Relaxed structures: amorphous Ge48Se32S20

A learned potential made each cell by melting and quenching, and DFT then relaxed it at 0 K.

A cell of the glass, with its volume free (48 Ge, 20 S and 32 Se atoms), relaxed in r2SCAN+rVV10:
100
Lattice="13.6544 0 0 0 13.6544 0 0 0 13.6544" pbc="T T T"
Ge 2.541 11.554 0.06
Ge 11.418 5.94 0.397
Ge 0.359 3.989 0.454
Se 0.316 8.22 0.471
Ge 8.751 8.162 0.622
Ge 5.557 2.835 0.981
Ge 6.976 0.801 1.175
Ge 4.66 12.072 1.3
Ge 2.337 9.365 1.37
Se 12.323 12.296 1.496
Ge 4.834 6.479 1.674
Ge 6.409 10.421 1.782
Se 6.544 4.77 1.976
Ge 12.019 9.78 1.987
Se 8.391 11.825 2.036
Se 0.651 2.344 2.309
S 4.087 2.079 2.608
Se 2.939 5.582 2.806
Ge 0.938 12.723 2.842
Ge 11.269 5.243 2.865
Se 8.482 7.808 2.937
Ge 6.068 8.228 3
Ge 5.167 0.099 3.177
Se 10.503 1.607 3.27
Ge 12.422 3.15 3.456
Se 1.187 10.169 3.5
Ge 11.392 12.972 3.696
Ge 4.632 4.181 4.099
Se 12.718 6.786 4.052
Ge 10.475 10.643 4.094
Ge 3.558 10.572 4.288
S 7.501 2.42 4.565
Se 9.498 5.011 4.557
Se 3.278 13.091 4.689
S 13.314 13.465 4.818
Se 5.614 7.083 5.074
Ge 6.87 0.288 5.178
Se 6.585 10.811 5.229
Ge 3.085 7.402 5.498
Ge 9.755 2.648 5.602
Ge 10.671 7.11 5.61
S 12.672 3.275 5.674
Se 2.712 3.066 5.787
Se 12.082 10.023 5.836
Ge 0.096 5.336 6.025
Ge 8.892 11.031 5.999
Se 8.893 13.368 6.445
Ge 6.159 3.304 6.46
S 3.325 9.735 6.49
Ge 0.162 11.744 6.475
Ge 3.28 0.791 6.919
S 5.653 0.956 7.004
Ge 5.546 9.857 7.19
Se 11.872 6.21 7.677
S 7.885 3.712 7.925
Ge 2.893 4.145 7.939
Se 3.224 6.501 7.885
Ge 10.033 9.846 7.991
Ge 6.255 7.546 8.053
S 8.703 7.903 8.183
Se 12.426 12.771 8.356
S 0.429 9.438 8.463
S 5.667 11.651 8.531
S 0.822 3.38 8.57
Ge 12.095 8.418 8.805
S 4.475 3.111 9.118
Ge 6.305 4.727 9.297
Ge 0.125 11.376 9.632
Se 2.283 12.338 9.694
Se 9.431 10.871 10.085
Se 7.188 0.332 10.245
Se 10.715 1.93 10.197
Se 5.902 8.365 10.419
Ge 8.563 8.508 10.551
Ge 5.59 10.765 10.581
Ge 0.277 4.06 10.665
S 12.426 7.557 10.907
Ge 9.299 5.752 11.049
Ge 11.362 4.073 11.127
Se 1.887 5.721 11.077
S 2.468 8.814 11.105
Ge 8.638 1.815 11.306
Ge 3.229 10.917 11.397
Se 7.538 3.964 11.473
Ge 2.701 1.157 11.805
S 13.184 10.983 11.756
Ge 7.332 12.131 11.829
Ge 0.34 8.886 11.852
S 0.641 2.414 12.22
Se 4.321 3.117 12.613
S 4.226 6.675 13.22
Ge 2.712 4.943 13.251
S 5.648 13.31 13.274
Se 6.76 9.135 13.439
Ge 9.534 12.083 13.393
Se 11.304 3.519 13.482
S 9.065 6.048 13.495
S 1.808 0.005 13.635
Se 9.053 1.149 13.629
Se 10.565 9.431 13.556

A cell of the glass, with its volume free (48 Ge, 20 S and 32 Se atoms), relaxed in r2SCAN+rVV10:
100
Lattice="13.7092 0 0 0 13.7092 0 0 0 13.7092" pbc="T T T"
Ge 4.877 0.303 0.099
S 9.809 8.807 0.371
Ge 11.25 3.221 0.539
Ge 11.521 7.16 0.482
S 6.999 13.495 0.588
Se 3.971 7.488 0.653
Se 1.001 5.943 0.795
Se 2.337 10.922 0.901
Ge 6.136 6.095 1.077
Ge 12.725 0.855 1.213
Ge 7.463 1.894 1.272
Se 9.967 5.44 1.3
Ge 2.8 3.499 1.397
S 9.756 11.965 1.517
Ge 0.025 8.137 1.568
Se 9.723 1.819 1.956
Se 3.797 1.15 2.1
Ge 4.095 9.926 2.421
Ge 7.601 11.179 2.357
S 4.769 4.516 2.52
Ge 11.635 12.648 2.655
Ge 12.713 3.522 2.759
S 6.897 7.513 2.811
S 0.11 1.59 3.124
Ge 5.721 2.495 3.053
Ge 0.668 5.409 3.085
S 2.217 8.633 3.331
Se 13.143 10.787 3.252
S 12.816 7.052 3.51
Ge 1.417 12.716 3.613
Ge 9.995 5.955 3.782
Se 7.351 13.094 3.938
S 8.01 4.452 4.041
Se 9.135 9.83 4.138
Se 3.713 11.903 4.102
Ge 2.977 6.595 4.263
Ge 9.37 2.474 4.603
Ge 5.585 7.05 4.567
Se 11.395 3.977 4.76
Se 11.014 13.368 4.917
Ge 9.031 12.022 5.151
Ge 12.499 9.465 5.285
Ge 1.36 9.357 5.408
S 5.678 9.183 5.529
Ge 5.294 2.281 5.615
S 3.193 3.063 5.631
Ge 7.276 5.741 5.895
S 1.054 12.842 6.074
Ge 7.978 9.232 6.293
Ge 2.839 11.224 6.351
Se 2.253 7.317 6.534
Se 5.44 0.11 6.571
Ge 9.28 7.044 6.868
Ge 12.981 11.477 6.874
Ge 6.89 3.602 7.021
S 8.374 11.302 7.161
Se 8.897 2.371 7.271
Ge 4.178 8.786 7.547
Ge 2.266 2.286 7.612
Ge 13.501 1.457 7.729
S 5.199 6.728 8.019
Se 11.388 12.836 8.162
Ge 4.059 0.705 8.441
Se 12.48 3.583 8.461
Se 0.628 10.251 8.543
S 8.633 6.308 9.04
Se 11.141 8.988 9.011
Se 2.725 4.04 9.197
Se 4.19 12.142 9.248
Se 6.361 3.844 9.387
Ge 6.735 7.387 9.446
S 7.285 9.561 9.462
Se 0.702 6.746 9.698
S 0.828 0.542 9.825
Ge 0.465 4.382 9.834
Ge 8.776 2.705 9.875
Ge 5.668 1.613 10.075
Se 7.711 0.469 10.237
Ge 11.704 12.376 10.452
Ge 12.525 7.831 10.573
Ge 9.281 9.12 10.551
Ge 0.262 11.237 10.676
Se 3.174 9.103 10.761
Ge 2.767 11.478 11.016
Se 9.704 11.361 11.534
Se 11.235 0.728 11.591
Se 5.962 6.758 11.602
Ge 13.556 1.313 11.652
Se 11.251 6.225 11.804
Se 0.013 3.631 12.076
Se 13.425 9.343 12.167
Ge 8.963 7.297 12.336
Ge 5.199 2.28 12.406
Ge 4.745 8.619 12.461
Se 3.461 3.768 12.754
S 5.794 10.557 12.965
S 7.18 3.184 13.181
Ge 3.911 11.829 13.151
S 0.713 0.199 13.42
Ge 11.133 10.743 13.617

A cell of the glass, with its volume free (48 Ge, 20 S and 32 Se atoms), relaxed in r2SCAN+rVV10:
100
Lattice="13.6156 0 0 0 13.6156 0 0 0 13.6156" pbc="T T T"
S 10.495 5.624 0.073
S 2.48 5.202 0.214
Ge 10.842 10.252 0.454
Ge 1.102 0.733 0.711
Ge 8.558 6.581 0.658
Se 6.919 4.881 0.832
Ge 5.551 8.212 0.754
S 3.236 1.717 1.026
Ge 0.835 7.878 1.127
Se 7.667 1.545 1.174
Se 7.843 11.478 1.423
Se 13.278 10.168 1.642
Ge 2.419 3.636 1.787
Ge 5.203 6.113 2.191
Ge 5.986 10.278 2.189
Ge 8.704 3.59 2.337
Se 4.029 11.648 2.467
Se 12.691 6.758 2.705
S 8.996 7.362 2.68
Se 10.708 13.371 2.667
Se 0.301 3.123 2.797
Se 2.768 8.283 2.832
Ge 8.231 13.402 2.977
Ge 0.856 12.593 3.355
Ge 4.569 0.341 3.468
Ge 12.403 8.958 3.525
S 3.524 3.97 3.717
Ge 7.039 6.913 3.8
S 7.271 3.306 4.123
Ge 2.103 10.319 4.056
S 10.463 9.828 4.155
Se 6.762 9.407 4.375
Ge 1.255 6.622 4.467
Ge 1.847 2.692 4.634
Ge 10.944 12.025 4.586
S 2.446 0.425 4.67
Se 10.374 5.407 4.762
Ge 8.03 5.056 5.329
S 5.837 12.748 5.329
Se 0.281 8.855 5.38
Se 13.171 12.231 5.402
S 12.1 2.064 5.498
Se 3.241 10.492 6.24
S 9.513 12.369 6.246
Ge 9.048 1.094 6.325
Ge 11.489 4.04 6.337
S 4.705 2.484 6.411
Ge 5.73 10.58 6.425
S 3.353 6.73 6.491
Se 13.448 5.392 6.696
Ge 1.444 3.634 6.957
Ge 5.457 0.507 7.059
Ge 9.042 8.577 7.169
Ge 12.48 0.723 7.409
Ge 2.328 8.543 7.632
Ge 7.635 4.772 7.803
S 7.174 7.06 7.792
Ge 3.306 4.973 7.959
S 7.363 0.933 8.079
S 11.772 10.313 8.196
Ge 10.183 3.938 8.435
Se 10.586 6.985 8.43
Ge 5.337 3.446 8.519
Ge 12.83 8.302 8.527
Se 10.304 1.5 8.584
Se 0.671 2.125 8.565
S 4.128 13.151 8.57
Se 8.157 10.139 9.092
Se 4.353 8.876 9.217
Ge 3.707 1.496 9.812
Se 0.497 12.272 9.833
Ge 10.401 10.567 9.968
Se 2.055 5.765 10.11
Ge 7.136 7.925 10.08
Ge 6.619 12.938 10.219
Se 11.817 4.37 10.325
Ge 9.448 7.181 10.585
Ge 10.922 12.898 10.723
Ge 3.942 7.131 10.805
Ge 1.878 0.233 11.014
Se 13.102 8.37 11.062
Ge 12.137 1.783 11.224
Se 5.494 5.481 11.245
Ge 3.487 10.507 11.194
Se 5.527 1.236 11.527
S 8.351 3.351 11.518
Ge 9.889 5.012 11.607
Ge 3.288 4.038 11.842
Ge 10.839 8.879 11.76
Ge 0.49 10.732 11.835
Se 8.727 13.143 11.938
Se 5.73 11.094 12.036
S 0.769 1.961 12.149
Se 3.498 8.459 12.827
Se 12.111 12.008 12.806
Ge 9.102 1.689 12.867
Se 2.567 12.602 13.025
Se 7.619 8.406 13.056
S 11.206 2.015 13.397
Ge 5.101 13.147 13.403

A cell of the glass, with its volume free (48 Ge, 20 S and 32 Se atoms), relaxed in r2SCAN+rVV10:
100
Lattice="13.7271 0 0 0 13.7271 0 0 0 13.7271" pbc="T T T"
Ge 10.435 3.491 0.057
Se 4.781 4.222 0.246
Se 3.105 1.059 0.269
Ge 5.067 13.371 0.381
S 9.333 7.289 0.845
Se 8.193 11.651 0.877
Ge 4.749 10.803 0.988
Ge 8.478 0.308 1.115
S 6.472 1.284 1.122
Se 4.319 7.889 1.141
S 1.157 3.861 1.18
Ge 10.433 10.5 1.649
S 11.974 12.301 1.632
S 8.535 3.822 1.652
Se 0.561 7.505 1.663
Ge 0.356 11.018 2.073
Se 11.856 2.854 2.153
Ge 1.31 5.501 2.677
Ge 9.514 5.923 2.76
Ge 9.778 2.646 3.138
S 9.163 0.49 3.244
S 1.024 13.148 3.155
Ge 3.62 2.863 3.395
Se 3.601 5.401 3.374
Se 7.064 6.254 3.572
Se 4.417 12.717 3.821
Se 7.001 10.019 3.948
Ge 12.48 12.817 3.907
Ge 0.3 2.641 4.149
Ge 9.512 10.402 4.165
Se 13.005 10.309 4.352
S 0.047 5.051 4.482
Se 2.416 8.549 4.641
S 9.888 8.255 4.704
Se 5.692 2.646 5.008
Ge 7.277 4.44 5.116
Ge 2.269 12.937 5.192
Se 9.473 3.581 5.32
Ge 5.801 11.601 5.336
S 2.352 2.689 5.52
Ge 7.662 7.992 5.529
Ge 1.425 10.482 5.603
Ge 2.347 5.114 5.828
Se 12.275 1.872 5.926
Ge 4.476 8.246 5.956
Se 7.51 13.146 6.246
Ge 9.357 11.522 6.492
Ge 4.697 4.029 6.951
Ge 13.611 13.569 7.03
S 6.762 5.17 7.135
Se 4.653 10.51 7.077
Se 12.019 9.746 7.469
Ge 11.507 12.183 7.669
Ge 0.911 4.522 7.853
Ge 12.767 2.967 8.016
Ge 0.784 9.825 7.991
S 8.442 10.113 8.032
Se 3.514 7.334 8.116
Se 13.312 6.555 8.168
Se 9.661 6.902 8.22
Se 4.394 13.724 8.298
Ge 5.214 2.273 8.792
Ge 6.824 13.066 8.813
S 13.707 1.161 8.998
Se 10.691 3.624 8.985
S 1.095 11.877 9.017
Se 7.62 1.771 9.117
Ge 10.212 9.116 9.088
S 2.367 4.212 9.513
Ge 11.379 5.859 9.515
Ge 5.481 8.034 9.52
Ge 1.405 7.891 9.57
Ge 7.572 6.146 9.86
Se 11.106 12.139 10.074
Ge 3.675 12.596 10.569
Ge 4.413 9.98 10.782
Ge 13.398 11.845 10.808
S 4.785 2.725 10.962
Ge 12.202 1.206 11.072
Se 4.71 6.312 11.167
S 8.092 7.995 11.372
Ge 1.659 3.398 11.503
Ge 2.827 1.203 11.618
Ge 7.006 2.076 11.73
Se 13.068 3.487 11.692
Se 11.551 6.661 11.698
Ge 10.367 8.842 11.662
Se 13.558 9.66 11.723
Se 5.977 13.264 11.729
S 8.39 4.674 11.828
Ge 7.656 11.323 12.028
Ge 2.274 9.352 12.19
S 0.093 13.545 12.153
S 5.852 9.953 12.682
Se 9.831 1.066 13.079
Ge 7.946 6.461 13.078
Ge 2.519 4.832 13.346
Ge 5.515 6.399 13.4
Se 2.566 11.3 13.577
Ge 2.265 7.334 13.725

A cell of the glass, with its volume free (48 Ge, 20 S and 32 Se atoms), relaxed in r2SCAN+rVV10:
100
Lattice="13.6874 0 0 0 13.6874 0 0 0 13.6874" pbc="T T T"
S 6.097 8.624 0.011
Se 9.732 7.519 0.248
Ge 10.974 10.823 0.161
Ge 8.098 0.012 0.271
Ge 3.108 0.388 0.311
Ge 2.409 5.104 0.295
Ge 4.666 11.23 0.605
S 5.106 13.568 1.229
Se 11.743 2.366 1.371
S 8.165 2.987 1.537
S 1.537 1.129 1.665
Ge 6.43 4.685 1.74
Ge 13.509 7.16 1.656
Ge 0.508 12.666 1.746
Ge 7.415 7.852 1.792
Ge 3.592 8.533 1.82
Ge 10.195 4.291 1.856
Ge 8.443 10.207 1.933
S 3.76 6.139 2.011
Se 0.502 4.657 2.054
Se 4.628 3.054 2.36
Se 10.754 10.473 2.547
Se 1.336 8.657 3.124
S 7.235 11.696 3.204
Se 9.678 0.215 3.332
Ge 7.706 1.599 3.342
Ge 5.199 0.972 3.521
S 5.408 8.38 3.492
Ge 2.879 4.782 3.829
Se 3.681 11.565 3.972
S 7.078 5.243 4.114
Ge 5.751 10.444 4.27
Se 10.563 3.892 4.431
Se 13.11 0.884 4.548
Ge 1.605 6.913 4.793
Ge 10.852 1.495 4.922
Ge 8.206 3.442 4.963
S 0.424 11.427 5.198
Ge 5.04 5.01 5.38
Ge 1.066 2.946 5.644
Se 13.047 6.671 5.615
Ge 2.427 10.765 5.83
S 9.939 10.61 5.891
Se 2.488 0.947 6.402
Se 9.29 6.878 6.388
Se 2.737 8.423 6.397
S 6.223 10.255 6.456
S 7.795 13.508 6.544
Ge 0.234 13.275 6.643
Se 5.449 3.011 6.691
Se 5.645 6.856 6.95
Ge 8.124 11.339 6.894
Ge 13.063 8.709 7.015
Ge 9.739 0.872 7.107
Ge 10.559 8.751 7.075
Se 12.74 3.093 7.191
Ge 7.658 3.903 7.3
S 2.291 4.54 7.406
Se 3.26 11.525 7.852
Se 11.262 13.136 8.235
Ge 7.766 6.273 8.253
Ge 0.214 4.778 8.429
Se 9.019 2.49 8.666
Ge 3.03 1.058 8.8
Ge 0.971 11.342 8.838
Ge 2.146 7.781 8.92
Se 5.327 0.446 9.12
Ge 4.422 6.628 9.103
Ge 13.432 7.119 9.084
Se 8.086 10.973 9.319
Ge 13.156 1.391 9.402
Ge 2.973 3.467 9.375
Ge 10.011 9.423 9.369
Ge 5.283 4.415 10.018
S 10.02 7.304 10.216
Se 5.601 8.452 10.151
Se 1.497 13.493 10.217
S 0.886 3.626 10.345
Se 1.835 9.583 10.449
Ge 10.012 12.548 10.368
S 11.435 10.632 10.558
Ge 11.094 4.275 10.747
Se 11.465 1.862 11.379
Ge 5.387 0.204 11.49
Ge 13.143 7.186 11.7
Se 8.838 4.303 11.778
S 7.497 0.833 11.874
Ge 8.732 6.65 11.942
Se 5.124 11.594 11.869
Ge 6.314 7.192 12.014
S 3.756 1.632 12.259
Se 4.979 5.244 12.347
S 12.174 5.246 12.694
Se 1.416 7.379 13.29
Se 12.329 12.812 13.354
Ge 10.595 0.884 13.482
Ge 13.514 3.393 13.524
Ge 11.958 8.535 13.543
S 8.681 11.284 13.486
Se 2.176 11.898 13.588

A cell of the glass, with its volume free (48 Ge, 20 S and 32 Se atoms), relaxed in r2SCAN+rVV10:
100
Lattice="13.6337 0 0 0 13.6337 0 0 0 13.6337" pbc="T T T"
Ge 12.384 7.553 0.118
Ge 13.352 10.492 0.212
Se 0.254 5.175 0.428
Se 3.322 7.176 0.596
Se 12.679 0.007 1.024
Ge 6.777 0.473 1.013
S 1.941 11.056 0.996
Ge 4.91 5.099 1.124
Ge 10.161 1.791 1.186
Se 7.7 11.8 1.352
S 8.306 5.476 1.773
Se 10.055 8.854 1.821
Ge 2.574 1.837 1.885
Se 7.682 2.435 1.87
Se 4.539 13.579 1.883
Ge 1.629 6.278 2.132
Ge 10.626 5.697 2.285
Ge 10.038 11.344 2.501
S 11.251 3.367 2.629
Ge 8.014 7.531 2.997
S 5.269 9.713 3.011
Ge 1.608 10.142 2.957
Se 0.345 8.12 3.075
Se 4.063 3.298 3.189
Ge 13.381 13.517 3.245
Ge 6.815 11.261 3.553
Se 1.442 1.245 4.065
Ge 2.505 4.929 4.104
S 13.511 11.306 4.05
Ge 5.342 13.129 4.159
S 9.486 6.214 4.334
S 11.486 0.301 4.427
Se 4.396 6.516 4.425
Ge 3.57 10.035 4.442
Se 8.834 10.653 4.595
Ge 8.499 0.793 4.771
Ge 11.609 2.961 4.945
S 12.606 5.654 4.925
Ge 11.192 7.556 5.373
Se 3.544 12.229 5.406
Se 6.147 1.115 5.596
Se 9.115 3.104 5.626
Ge 3.421 8.068 5.982
Ge 5.498 4.5 6.14
Ge 1.975 3.479 6.279
Ge 0.409 11.613 6.476
Ge 11.759 13.08 6.606
Ge 0.243 5.284 6.754
S 6.469 10.198 6.824
Se 13.26 9.249 6.952
Se 6.882 6.39 7.098
Se 9.341 13.34 7.093
Ge 1.34 7.487 7.246
S 3.492 4.945 7.428
Se 12.863 1.362 7.726
Ge 4.982 8.805 7.73
Se 10.563 6.855 7.76
Ge 5.374 12.072 7.795
Ge 8.861 1.986 7.917
Se 2.689 1.493 8.231
S 3.469 10.554 8.312
Ge 12.09 5.091 8.405
Se 6.054 2.941 8.485
Se 10.466 10.605 8.548
Ge 11.091 2.829 8.761
Ge 6.915 5.075 9.05
Ge 11.95 8.703 9.198
Ge 0.911 0.261 9.412
Ge 3.674 3.513 9.396
S 2.015 7.693 9.387
S 7.984 8.305 9.906
S 7.05 11.934 9.871
Se 9.065 4.928 10.027
Ge 5.738 8.148 9.979
Ge 1.634 5.482 10.102
Ge 8.687 10.409 10.089
S 5.456 5.982 10.533
Se 12.865 5.504 10.617
Ge 0.456 10.02 10.578
Ge 2.94 10.62 10.573
Ge 8.138 1.411 10.905
Ge 11.546 2.181 11.163
Se 3.749 12.766 11.183
Se 0.321 1.827 11.403
Se 10.236 0.251 11.579
Se 4.512 9.156 11.722
Ge 5.922 11.822 12.042
S 13.439 11.925 11.953
Ge 8.411 3.729 12.08
S 10.691 7.237 12.127
Se 9.54 10.784 12.303
S 6.451 0.639 12.441
S 0.563 8.638 12.489
Ge 2.251 5.566 12.632
Se 3.744 3.728 13.049
Se 10.723 3.651 13.007
Ge 1.137 13.561 13.13
Ge 9.281 8.589 13.169
S 7.172 7.923 13.296
Ge 7.103 5.608 13.387
